Relaxed point defects in ZnCd4S5 (I-4)

Each is one defect in a periodic cell, named by the atoms that it adds and removes. Nearby atoms may have rearranged, and its site needn't be the most stable one. Unless it was free, the lattice is the bulk crystal's, which may come from another functional.

Zn in place of one S atom (Cd20S24Zn6, charge -2), loosely relaxed in r2SCAN:
50
Lattice="0 9.1242 -5.7844 9.1242 0 -5.7844 -4.5621 -4.5621 -8.6766" pbc="T T T"
Cd 1.922 3.594 -17.383
S 0.868 1.718 -15.968
S 4.733 0.003 -15.863
S 2.674 5.234 -15.597
Cd 2.788 0.847 -14.486
Zn 4.549 4.443 -14.453
Cd -0.885 2.809 -14.411
Zn 5.17 -2.835 -13.544
S 3.691 2.778 -13.063
S 5.39 6.226 -13.149
S 1.957 -0.928 -12.882
S -1.634 0.886 -12.906
S -0.248 4.677 -12.818
Zn 0.194 0.008 -11.683
Cd -3.592 1.896 -11.564
Cd 1.756 3.669 -11.647
Cd 7.233 5.4 -11.589
Cd -2.309 6.131 -11.573
Cd 3.654 7.256 -11.597
Cd 5.47 1.788 -11.524
Cd 3.937 -2.29 -11.366
S -0.633 -1.707 -10.373
S 8.276 7.299 -10.296
S 0.834 1.754 -10.238
S 4.369 -0.014 -10.142
S -2.841 3.834 -10.096
S 2.892 5.354 -10.075
S 6.295 3.669 -9.98
Cd 6.277 -0.996 -8.832
Cd -0.997 2.754 -8.761
Zn 4.587 4.563 -8.65
Cd 1.013 6.37 -8.714
Cd -2.346 -1.101 -8.551
Cd 2.65 0.998 -8.626
Cd 8.249 2.732 -8.584
Cd 0.81 -2.724 -8.545
S 7.193 0.78 -7.332
S 3.737 2.864 -7.276
S 0.025 4.554 -7.255
S 1.735 8.22 -7.162
S 1.716 -0.809 -7.089
S -1.663 0.967 -7.092
Zn 8.915 -0.094 -6.011
Cd 1.89 3.713 -5.753
Zn 0.03 0.112 -5.732
Cd 5.555 1.876 -5.73
S 0.909 1.806 -4.388
S -0.729 -1.6 -4.344
S 4.58 -0.029 -4.337
Cd 2.731 0.928 -2.832

Zn in place of one S atom (Cd20S24Zn6, charge -4), relaxed in r2SCAN:
50
Lattice="0 9.1242 -5.7844 9.1242 0 -5.7844 -4.5621 -4.5621 -8.6766" pbc="T T T"
Cd 1.952 3.69 -17.387
S 4.67 0.176 -16.091
S 0.969 1.712 -16.035
S 2.665 5.308 -15.574
Cd 2.842 0.74 -14.463
Cd -0.753 2.757 -14.478
Zn -4.027 4.497 -14.357
Zn 4.527 4.474 -14.435
Zn 4.429 -2.444 -13.778
S 3.74 2.737 -13.076
S 5.387 6.243 -13.13
S -1.769 0.975 -12.932
S -0.138 4.577 -12.854
S 1.645 -0.734 -12.821
Cd -2.726 5.755 -12.206
Cd -3.686 2.127 -11.659
Zn -0.057 0.129 -11.589
Cd 1.835 3.619 -11.644
Cd 7.223 5.409 -11.553
Cd 3.67 7.266 -11.571
Cd 5.483 1.734 -11.511
Cd 3.864 -2.083 -11.379
S 8.21 7.403 -10.393
S -0.782 -1.656 -10.267
S 0.788 1.804 -10.156
S 2.884 5.351 -10.061
S 4.41 0.04 -9.99
S 6.284 3.639 -9.988
S -2.853 3.858 -10.029
Cd 0.85 6.394 -8.859
Cd 6.425 -0.996 -8.824
Cd -1.058 2.763 -8.673
Zn 4.589 4.566 -8.653
Cd -2.677 -1.094 -8.55
Cd 2.622 1.04 -8.561
Cd 0.754 -2.705 -8.527
Cd 8.238 2.709 -8.547
S 7.412 0.703 -7.265
S 1.918 8.116 -7.326
S 3.776 2.883 -7.222
S 0.024 4.588 -7.241
S 1.716 -0.817 -7.066
S -1.677 0.902 -7.084
Zn -0.035 -0.013 -5.693
Cd 5.753 1.903 -5.745
Cd 1.871 3.701 -5.741
S -0.906 -1.855 -4.618
S 4.61 0.034 -4.376
S 0.869 1.758 -4.416
Cd 2.758 0.981 -2.88

Zn in place of one S atom (Cd20S24Zn6, charge +3, atomic moments summing to 0.5 μB), relaxed in r2SCAN:
50
Lattice="0 9.1242 -5.7844 9.1242 0 -5.7844 -4.5621 -4.5621 -8.6766" pbc="T T T"
Cd 1.83 3.674 -17.33
S 0.784 1.764 -16.033
S 4.506 -0.156 -15.787
S 2.891 5.407 -15.825
Cd 2.621 1.156 -14.483
Cd -0.93 2.636 -14.382
Zn 4.595 4.622 -14.439
Zn 3.748 -1.856 -14.256
S 3.755 2.895 -13.123
S 5.432 6.321 -13.094
S 1.775 -0.843 -13.046
S 0.005 4.556 -13.02
S -1.733 0.76 -12.88
Zn 0.018 0 -11.557
Cd -3.57 1.877 -11.597
Cd 5.471 1.891 -11.58
Cd 1.9 3.633 -11.565
Cd 7.235 5.413 -11.57
Cd 3.625 7.233 -11.561
Cd 3.603 -1.812 -11.47
Cd -1.434 5.31 -11.171
S -0.742 -1.785 -10.27
S 0.846 1.715 -10.259
S 4.577 0.037 -10.118
S 8.242 7.31 -10.148
S -2.837 3.658 -9.972
S 6.26 3.708 -10
S 2.841 5.395 -10.02
Cd -2.397 -0.6 -8.886
Cd 8.203 2.659 -8.867
Cd 6.376 -0.97 -8.714
Cd 2.667 0.92 -8.681
Zn 4.551 4.574 -8.677
Cd 1 -2.713 -8.648
Cd -0.853 2.682 -8.626
Cd 1.037 6.444 -8.624
S 3.674 2.85 -7.387
S -0.001 4.599 -7.24
S 1.754 -0.855 -7.133
S -1.695 0.858 -7.052
S 1.769 8.314 -7.051
S 7.432 0.959 -7.003
Zn -0.188 8.652 -6.023
Zn 0.067 -0.036 -5.798
Cd 5.234 1.817 -5.772
Cd 1.841 3.625 -5.829
S 0.882 1.701 -4.479
S -0.787 -1.663 -4.345
S 4.527 -0.038 -4.308
Cd 2.669 0.922 -2.897

Zn in place of one S atom (Cd20S24Zn6, charge +1, atomic moments summing to 0.5 μB), loosely relaxed in r2SCAN:
50
Lattice="0 9.1242 -5.7844 9.1242 0 -5.7844 -4.5621 -4.5621 -8.6766" pbc="T T T"
Cd 1.86 3.576 -17.386
S 4.582 0.014 -15.931
S 2.8 5.314 -15.781
Cd 2.731 1.031 -14.558
Cd -0.926 2.713 -14.492
Zn 4.603 4.564 -14.51
S 3.723 2.908 -13.187
S 5.43 -2.798 -13.109
S -0.019 4.592 -13.061
S 5.37 6.32 -13.135
S 1.8 -0.726 -12.884
S -1.725 0.861 -12.946
Cd 1.887 3.741 -11.661
Zn -0.051 0.023 -11.577
Cd -3.638 1.878 -11.602
Cd 7.239 5.43 -11.572
Cd -1.843 5.476 -11.574
Cd 3.652 -2.058 -11.511
Cd 5.37 1.684 -11.503
Cd 3.662 7.291 -11.506
Zn 3.144 0.442 -11.003
S 0.951 1.751 -10.281
S 8.27 7.386 -10.269
S -0.838 -1.686 -10.23
S 6.259 3.653 -10.071
S -2.797 3.712 -10.042
S 2.848 5.41 -10.019
Cd 0.933 -2.663 -8.708
Cd -2.681 -0.867 -8.671
Cd -0.905 2.696 -8.671
Cd 8.21 2.748 -8.731
Zn 4.576 4.521 -8.718
Cd 0.964 6.44 -8.689
Zn -4.538 -4.541 -8.646
Cd 2.691 0.784 -8.483
Cd 6.728 -1.037 -8.406
S 3.731 2.795 -7.351
S 5.369 6.258 -7.375
S 0.007 4.581 -7.257
S -1.729 0.881 -7.112
S 7.423 0.944 -7.093
S 1.713 8.312 -7.135
S 1.666 -0.936 -7.001
Zn -0.04 0.046 -5.756
Cd 5.489 1.915 -5.758
Cd 1.865 3.647 -5.804
S -0.871 -1.709 -4.441
S 0.859 1.746 -4.448
S 4.583 0.058 -4.322
Cd 2.695 0.958 -2.878

Zn in place of one S atom (Cd20S24Zn6, charge -1, atomic moments summing to 0.5 μB), relaxed in r2SCAN:
50
Lattice="0 9.1242 -5.7844 9.1242 0 -5.7844 -4.5621 -4.5621 -8.6766" pbc="T T T"
Cd 1.914 3.609 -17.367
S 4.591 0.1 -16.024
S 0.865 1.724 -15.979
S 2.704 5.308 -15.652
Cd 2.747 0.862 -14.458
Cd -0.873 2.783 -14.412
Zn 4.489 4.462 -14.407
S 5.391 6.25 -13.148
S 3.613 2.802 -13.041
S -1.588 0.851 -12.903
S 2.039 -0.96 -12.839
S -0.327 4.696 -12.826
Cd -3.556 1.943 -11.668
Zn 0.24 -0.034 -11.65
Cd 5.444 1.833 -11.556
Cd 1.684 3.697 -11.613
Cd 7.242 5.464 -11.583
Cd 3.644 7.254 -11.594
Cd 4.069 -2.181 -11.313
Cd -2.384 5.828 -11.294
S -0.682 -1.725 -10.363
S 8.296 7.397 -10.313
S 0.841 1.736 -10.222
S 4.457 0.039 -10.076
S 2.87 5.359 -10.073
S 6.276 3.705 -10.025
S -2.866 3.677 -9.94
Cd -2.575 -0.893 -8.877
Cd 6.347 -0.932 -8.732
Cd 8.218 2.724 -8.683
Zn 4.577 4.568 -8.663
Cd 0.98 6.349 -8.725
Cd 0.796 -2.735 -8.557
Cd 2.658 0.985 -8.609
Cd -0.931 2.679 -8.649
Zn -3.717 -2.825 -7.738
S 3.761 2.861 -7.279
S 7.303 0.844 -7.24
S 0.025 4.551 -7.218
S 1.79 8.2 -7.214
S 1.705 -0.834 -7.102
S -1.746 0.846 -7.11
Zn -0.013 0.031 -5.767
Cd 5.554 1.901 -5.712
Cd 1.907 3.685 -5.749
S -0.783 -1.664 -4.36
S 4.597 -0.027 -4.356
S 0.874 1.757 -4.442
Cd 2.726 0.924 -2.902
Zn -0.066 -0.097 -0.273

Zn in place of one S atom (Cd20S24Zn6, charge -3, atomic moments summing to 0.5 μB), relaxed in r2SCAN:
50
Lattice="0 9.1242 -5.7844 9.1242 0 -5.7844 -4.5621 -4.5621 -8.6766" pbc="T T T"
Cd 1.939 3.734 -17.398
S 0.928 1.749 -16.077
S 4.604 0.169 -16.035
S 2.715 5.373 -15.633
Cd 2.767 0.893 -14.486
Cd -0.797 2.741 -14.502
Zn 4.527 4.552 -14.432
Zn -3.913 4.242 -14.235
Zn 4.722 -2.604 -13.69
S 3.738 2.807 -13.077
S 5.4 6.309 -13.123
S 1.706 -0.718 -12.876
S -1.772 0.949 -12.944
S -0.121 4.595 -12.912
Cd -2.612 5.429 -12.123
Zn -0.019 0.112 -11.636
Cd -3.679 2.052 -11.625
Cd 1.826 3.647 -11.632
Cd 7.179 5.372 -11.566
Cd 3.641 7.285 -11.574
Cd 3.806 -1.964 -11.466
Cd 5.462 1.74 -11.529
S 8.2 7.327 -10.354
S -0.748 -1.657 -10.319
S 0.814 1.784 -10.2
S 2.855 5.379 -10.062
S 6.26 3.623 -9.977
S -2.858 3.81 -9.995
S 4.53 0.015 -9.938
Cd 0.781 6.366 -8.912
Cd -2.681 -1.027 -8.704
Cd -1 2.73 -8.677
Zn 4.564 4.571 -8.665
Cd 0.802 -2.686 -8.58
Cd 6.552 -0.839 -8.594
Cd 2.642 0.988 -8.61
Cd 8.223 2.727 -8.568
S 1.875 8.08 -7.374
S 3.72 2.887 -7.265
S -0.011 4.588 -7.25
S 1.684 -0.805 -7.069
S -1.729 0.869 -7.137
S 7.577 0.888 -6.952
Cd 1.829 3.685 -5.752
Zn -0.091 -0.022 -5.726
Cd 5.598 1.952 -5.748
S -1.025 -1.817 -4.597
S 4.577 0.05 -4.369
S 0.818 1.742 -4.428
Cd 2.711 0.989 -2.88

One interstitial Zn atom (Cd40S50Zn11, charge +2), relaxed in r2SCAN:
101
Lattice="-9.1242 -9.1242 -5.7844 -13.6862 4.5621 -2.8922 9.1242 0 -11.5688" pbc="T T T"
S -9.108 -4.536 -18.768
Cd -3.627 -7.227 -17.354
Cd -7.244 -5.534 -17.37
Cd -11.02 -3.711 -17.369
S 0.865 -7.368 -15.99
S -9.918 -1.68 -15.916
S -2.82 -5.397 -15.802
S -6.236 -3.759 -15.842
S -15.397 -3.718 -15.773
S -11.936 -5.397 -15.742
Cd -0.949 -6.451 -14.467
Zn -4.539 -4.592 -14.453
Cd 0.934 -2.693 -14.484
Cd -12.046 -1.016 -14.459
Cd -2.641 -0.925 -14.467
Zn -9.119 0 -14.454
Cd -6.179 1.011 -14.457
Cd -10.047 -6.484 -14.424
Zn -13.701 -4.592 -14.432
Cd -8.108 -2.938 -14.437
S -3.731 -2.82 -13.154
S -5.394 -6.279 -13.096
S -0.049 -4.54 -13.051
S -12.871 -2.888 -13.056
S -5.356 2.892 -13.059
S -18.235 -4.558 -13.009
S 5.381 -2.887 -13.025
S -7.437 -0.807 -12.995
S -10.798 0.807 -12.989
S -9.137 -4.628 -12.949
S 1.681 -0.81 -12.949
S -1.728 0.858 -12.906
Cd -3.625 -7.258 -11.554
Cd -16.372 -5.496 -11.575
Cd -1.906 -3.633 -11.576
Cd 3.559 -1.636 -11.558
Zn -0.017 0.025 -11.562
Cd -7.241 -5.541 -11.521
Cd -10.998 -3.662 -11.522
Cd -14.658 -1.879 -11.542
Cd -5.419 -1.909 -11.53
Cd -3.591 1.882 -11.527
Cd -7.244 3.647 -11.534
Zn -9.117 -0.001 -11.424
S -0.844 -1.729 -10.256
S -8.284 -7.443 -10.214
S -9.959 -1.751 -10.208
S -8.263 1.739 -10.208
S 0.844 1.723 -10.214
S -13.648 -0.014 -10.148
S -4.578 0.007 -10.139
S 4.587 0.056 -10.068
S -11.958 -5.442 -10
S -2.837 -5.395 -10.016
S -15.418 -3.738 -10.005
S -6.308 -3.718 -10.019
Cd -6.416 -8.208 -8.671
Cd -10.043 -6.458 -8.669
Zn -13.683 -4.574 -8.684
Zn -4.57 -4.562 -8.686
Zn -22.761 -4.54 -8.663
Cd -17.325 -2.698 -8.697
Cd 0.856 -2.656 -8.65
Cd -11.807 -0.931 -8.655
Cd -2.706 -0.941 -8.696
Cd -10.036 2.703 -8.653
Cd -8.192 -2.705 -8.637
Cd -6.423 0.912 -8.648
Cd 2.685 0.96 -8.644
S -12.834 -2.847 -7.353
S -14.518 -6.304 -7.345
S -5.399 -6.288 -7.349
S -3.713 -2.847 -7.35
S -5.39 2.802 -7.315
S -9.127 -4.583 -7.23
S -16.486 -0.848 -7.153
S -10.836 -8.297 -7.082
S -7.386 -0.851 -7.108
S 1.751 -0.855 -7.131
S -10.827 0.84 -7.133
S -1.734 0.792 -7.113
Cd -7.245 -5.491 -5.809
Cd -10.987 -3.635 -5.795
Cd -1.844 -3.639 -5.827
Cd -14.595 -1.883 -5.808
Cd -5.469 -1.877 -5.799
Zn -9.112 0.007 -5.783
Zn 0.008 -0.031 -5.787
Cd -3.628 1.827 -5.761
Cd -12.704 1.885 -5.791
S -9.948 -1.733 -4.463
S -0.826 -1.764 -4.436
S -13.622 -0.022 -4.382
S -8.29 1.739 -4.447
S -4.556 -0.046 -4.301
S -6.288 -3.723 -4.244
S -11.941 3.721 -4.216
Zn -4.539 -4.568 -3.031
Cd -2.629 -0.867 -2.917
Cd -6.435 0.952 -2.923
Cd -10.031 2.712 -2.874

One interstitial Cd atom (Cd41S50Zn10, charge +2), loosely relaxed in r2SCAN:
101
Lattice="-9.1242 -9.1242 -5.7844 -13.6862 4.5621 -2.8922 9.1242 0 -11.5688" pbc="T T T"
Cd -7.215 -5.477 -17.392
Cd -10.971 -3.617 -17.392
Cd -3.639 -7.251 -17.316
S 0.848 -7.393 -16.019
S -9.963 -1.731 -16.017
S -4.543 -0.01 -15.895
S -11.971 -5.375 -15.836
S -2.811 -5.388 -15.814
S -15.397 -3.71 -15.82
S -6.265 -3.733 -15.807
Cd -10.024 -6.421 -14.696
Cd -8.107 -2.572 -14.552
Cd -0.912 -6.414 -14.468
Zn -13.684 -4.535 -14.49
Zn -4.516 -4.533 -14.475
Cd 0.938 -2.685 -14.466
Cd -11.814 -0.88 -14.499
Cd -2.669 -0.924 -14.458
Cd -6.407 0.926 -14.461
Zn -4.539 4.542 -14.428
S -5.332 -6.306 -13.169
S -12.877 -2.789 -13.162
S 5.418 -2.859 -13.108
S -3.702 -2.824 -13.116
S -5.393 2.825 -13.115
S -18.249 -4.536 -13.033
S -9.083 -4.549 -13.023
S 0.001 -4.545 -13.029
S 1.745 -0.852 -12.905
S -7.377 -0.84 -12.888
S -10.835 0.837 -12.914
S -1.711 0.84 -12.9
Cd -3.581 -7.245 -11.564
Cd -16.404 -5.47 -11.564
Cd -7.007 -5.426 -11.566
Cd -1.847 -3.621 -11.574
Cd -11.045 -3.36 -11.6
Cd 3.65 -1.876 -11.574
Cd -14.625 -1.835 -11.56
Cd -5.445 -1.84 -11.57
Zn -9.104 0.04 -11.578
Zn 0.016 -0.019 -11.592
Cd -3.625 1.862 -11.592
Cd -7.237 3.643 -11.578
Cd -10.068 -6.302 -11.517
S 0.915 1.706 -10.275
S -8.223 -7.401 -10.193
S -9.923 -1.663 -10.187
S -0.813 -1.717 -10.219
S -8.273 1.75 -10.235
S -13.664 0.004 -10.116
S -4.552 0.03 -10.11
S 4.579 -0.013 -10.129
S -11.919 -5.402 -10.028
S -2.824 -5.381 -10.021
S -15.388 -3.715 -10.032
S -6.241 -3.669 -9.976
Zn -4.513 -4.547 -8.655
Cd -17.277 -2.689 -8.654
Cd -8.161 -2.658 -8.654
Cd 0.949 -2.713 -8.684
Cd -2.719 -1.004 -8.748
Cd -6.448 0.927 -8.694
Cd 2.729 0.905 -8.687
Cd -10.027 2.687 -8.667
Zn -13.715 -4.526 -8.643
Cd -11.811 -0.888 -8.647
Cd -6.283 -8.236 -8.536
Cd -10.015 -6.441 -8.402
S -14.483 -6.295 -7.356
S -5.443 2.876 -7.376
S -5.365 -6.255 -7.303
S -12.808 -2.835 -7.346
S -3.692 -2.823 -7.305
S -18.222 -4.561 -7.238
S -9.073 -4.505 -7.184
S 1.762 -0.853 -7.139
S -16.488 -0.847 -7.107
S -7.371 -0.819 -7.107
S -1.719 0.849 -7.134
S -10.825 0.86 -7.11
Cd -1.843 -3.658 -5.772
Cd -10.976 -3.595 -5.754
Cd -14.574 -1.868 -5.786
Cd -5.495 -1.892 -5.775
Zn 0.072 -0.131 -5.774
Zn -18.223 -0.007 -5.785
Zn -9.101 0.02 -5.775
Cd -12.728 1.848 -5.757
Cd -3.887 1.793 -5.782
Cd -7.218 -5.485 -5.741
S -0.821 -1.75 -4.419
S -9.94 -1.701 -4.44
S -8.264 1.745 -4.44
S -4.567 -0.047 -4.285
S -6.267 -3.718 -4.208
S -11.95 3.714 -4.215
Cd -2.677 -0.973 -2.873
Cd -6.45 0.927 -2.868
Cd -10.03 2.682 -2.874
S -1.742 0.781 -1.289

One Cd vacancy (Cd39S50Zn10, charge -2), relaxed in r2SCAN:
99
Lattice="-9.1242 -9.1242 -5.7844 -13.6862 4.5621 -2.8922 9.1242 0 -11.5688" pbc="T T T"
Cd -11.088 -3.562 -17.459
Cd -3.604 -7.245 -17.354
Cd -7.267 -5.476 -17.378
Zn 0.029 -9.061 -17.287
S 0.865 -7.297 -16.125
S -9.97 -1.732 -16.022
S -11.955 -5.374 -15.811
S -2.827 -5.394 -15.803
S -15.413 -3.714 -15.8
S -6.288 -3.725 -15.798
Cd -0.851 -6.475 -14.546
Cd -10.065 -6.416 -14.468
Zn -13.693 -4.571 -14.46
Zn -4.549 -4.572 -14.476
Cd 1.023 -2.766 -14.535
Cd -8.218 -2.694 -14.476
Cd -11.828 -0.939 -14.493
Cd -2.669 -0.943 -14.481
Cd -6.43 0.926 -14.459
S -5.406 -6.288 -13.114
S -12.844 -2.841 -13.113
S -3.727 -2.831 -13.126
S 5.408 -2.83 -13.111
S -5.408 2.828 -13.115
S -9.12 -4.565 -13.004
S -0.009 -4.574 -13.03
S -18.268 -4.549 -12.991
S 1.716 -0.859 -12.919
S -7.402 -0.848 -12.903
S -10.855 0.831 -12.911
S -1.728 0.846 -12.911
Cd -3.629 -7.263 -11.556
Cd -16.388 -5.472 -11.559
Cd -1.857 -3.651 -11.589
Cd -10.994 -3.641 -11.55
Cd -14.623 -1.88 -11.558
Cd -5.497 -1.883 -11.552
Cd 3.629 -1.868 -11.578
Zn -9.133 -0.017 -11.557
Zn 0.002 -0.007 -11.58
Cd -3.631 1.886 -11.561
Cd -7.247 3.637 -11.563
Cd -7.255 -5.492 -11.533
S -8.287 -7.397 -10.209
S -9.951 -1.744 -10.211
S -0.843 -1.727 -10.229
S -8.287 1.724 -10.225
S 0.84 1.729 -10.232
S -13.684 -0.004 -10.111
S -4.558 0.012 -10.123
S 4.564 0.001 -10.123
S -11.948 -5.415 -10.002
S -2.822 -5.404 -10.022
S -15.434 -3.71 -9.997
S -6.283 -3.719 -10.007
Zn -13.688 -4.56 -8.687
Cd 0.925 -2.702 -8.671
Cd -17.429 -2.624 -8.732
Cd -11.812 -0.951 -8.669
Cd -2.703 -0.945 -8.662
Cd -6.438 0.903 -8.658
Cd 2.696 0.933 -8.679
Cd -10.045 2.704 -8.653
Cd -6.405 -8.075 -8.58
Cd -9.989 -6.342 -8.583
Zn -4.58 -4.646 -8.631
Cd -8.237 -2.805 -8.588
S -14.523 -6.3 -7.34
S -5.508 -6.191 -7.253
S -12.83 -2.856 -7.327
S -3.725 -2.841 -7.34
S -5.408 2.828 -7.326
S -18.25 -4.54 -7.231
S -10.848 -8.288 -7.128
S -8.976 -4.639 -7.11
S -7.392 -0.858 -7.119
S -16.527 -0.838 -7.108
S 1.727 -0.842 -7.123
S -10.851 0.835 -7.123
S -1.725 0.848 -7.129
Cd -10.882 -3.696 -5.857
Cd -1.896 -3.64 -5.776
Cd -14.615 -1.871 -5.803
Zn -9.114 -0.018 -5.78
Zn 0.004 0.023 -5.769
Cd -12.753 1.89 -5.771
Cd -3.636 1.858 -5.759
Cd -5.545 -1.998 -5.723
S -0.843 -1.724 -4.45
S -9.95 -1.741 -4.444
S -4.575 -0.029 -4.357
S -8.282 1.73 -4.439
S -6.328 -3.858 -4.297
S -13.679 -0.004 -4.338
S -11.962 3.732 -4.232
Zn -4.634 -4.511 -2.934
Cd -2.702 -0.91 -2.886
Cd -6.424 0.905 -2.897
Cd -10.056 2.724 -2.89

One Zn vacancy (Cd40S50Zn9, charge -2), relaxed in r2SCAN:
99
Lattice="-9.1242 -9.1242 -5.7844 -13.6862 4.5621 -2.8922 9.1242 0 -11.5688" pbc="T T T"
S -9.14 -4.567 -18.789
Cd -3.566 -7.293 -17.426
Cd -7.273 -5.483 -17.369
Cd -11.074 -3.583 -17.412
S 0.816 -7.45 -16.059
S -9.959 -1.726 -16.013
S -11.961 -5.406 -15.816
S -2.837 -5.422 -15.802
S -15.415 -3.719 -15.822
S -6.29 -3.722 -15.806
Cd -0.849 -6.467 -14.531
Cd -10.074 -6.426 -14.48
Zn -13.692 -4.569 -14.491
Zn -4.55 -4.567 -14.481
Cd -8.194 -2.69 -14.464
Cd 0.927 -2.7 -14.462
Cd -11.819 -0.923 -14.483
Cd -2.704 -0.889 -14.468
Zn 4.568 -4.543 -14.445
Cd -6.395 1.006 -14.396
S -5.379 2.891 -13.168
S -5.407 -6.277 -13.123
S -12.851 -2.834 -13.133
S -3.726 -2.825 -13.132
S 5.422 -2.829 -13.121
S -9.118 -4.569 -13.02
S -0.014 -4.556 -13.013
S -18.244 -4.546 -13.023
S -7.405 -0.846 -12.908
S 1.734 -0.845 -12.906
S -10.853 0.842 -12.915
S -1.725 0.859 -12.909
Cd -3.619 -7.265 -11.594
Cd -16.392 -5.496 -11.575
Cd -7.263 -5.513 -11.553
Cd -10.996 -3.641 -11.583
Cd -1.876 -3.628 -11.579
Cd -14.62 -1.87 -11.576
Cd -5.493 -1.855 -11.57
Cd 3.669 -1.856 -11.57
Zn -9.125 -0.004 -11.566
Zn -0.009 0.009 -11.587
Cd -3.719 1.9 -11.636
Cd -7.183 3.587 -11.636
S -8.278 -7.395 -10.208
S -9.972 -1.736 -10.233
S -0.839 -1.722 -10.227
S -8.299 1.731 -10.228
S 0.84 1.724 -10.226
S -13.691 -0.002 -10.125
S -4.551 -0.001 -10.117
S 4.568 0.011 -10.117
S -11.957 -5.396 -10.025
S -2.842 -5.399 -10.026
S -15.425 -3.715 -10.021
S -6.286 -3.717 -10.025
Zn -13.692 -4.571 -8.687
Zn -4.574 -4.58 -8.67
Cd -17.36 -2.703 -8.671
Cd -8.208 -2.721 -8.671
Cd 0.933 -2.688 -8.675
Cd -11.819 -0.93 -8.671
Cd -2.696 -0.924 -8.669
Cd -6.436 0.929 -8.697
Cd 2.708 0.925 -8.689
Cd -10.052 2.697 -8.663
Cd -6.452 -8.279 -8.61
Cd -10.097 -6.509 -8.613
S -14.54 -6.285 -7.338
S -5.422 -6.284 -7.336
S -12.85 -2.842 -7.339
S -3.718 -2.844 -7.339
S -5.405 2.833 -7.341
S -9.119 -4.573 -7.234
S -10.806 -8.308 -7.084
S -16.527 -0.845 -7.128
S -7.396 -0.848 -7.143
S 1.724 -0.834 -7.121
S -10.857 0.834 -7.126
S -1.723 0.846 -7.121
Cd -10.987 -3.668 -5.785
Cd -1.864 -3.617 -5.761
Cd -5.494 -1.875 -5.785
Cd -14.608 -1.849 -5.775
Zn -9.123 -0.008 -5.793
Zn 0.002 0.01 -5.758
Cd -3.638 1.869 -5.775
Cd -7.294 -5.562 -5.714
Cd -12.715 1.954 -5.719
S -9.974 -1.733 -4.447
S -0.842 -1.724 -4.435
S -4.565 -0.007 -4.351
S -8.276 1.715 -4.449
S -13.696 0.014 -4.347
S -6.285 -3.714 -4.23
S -12.006 3.749 -4.185
Cd -10.12 2.731 -2.959
Cd -6.423 0.928 -2.898
Cd -2.668 -0.844 -2.836
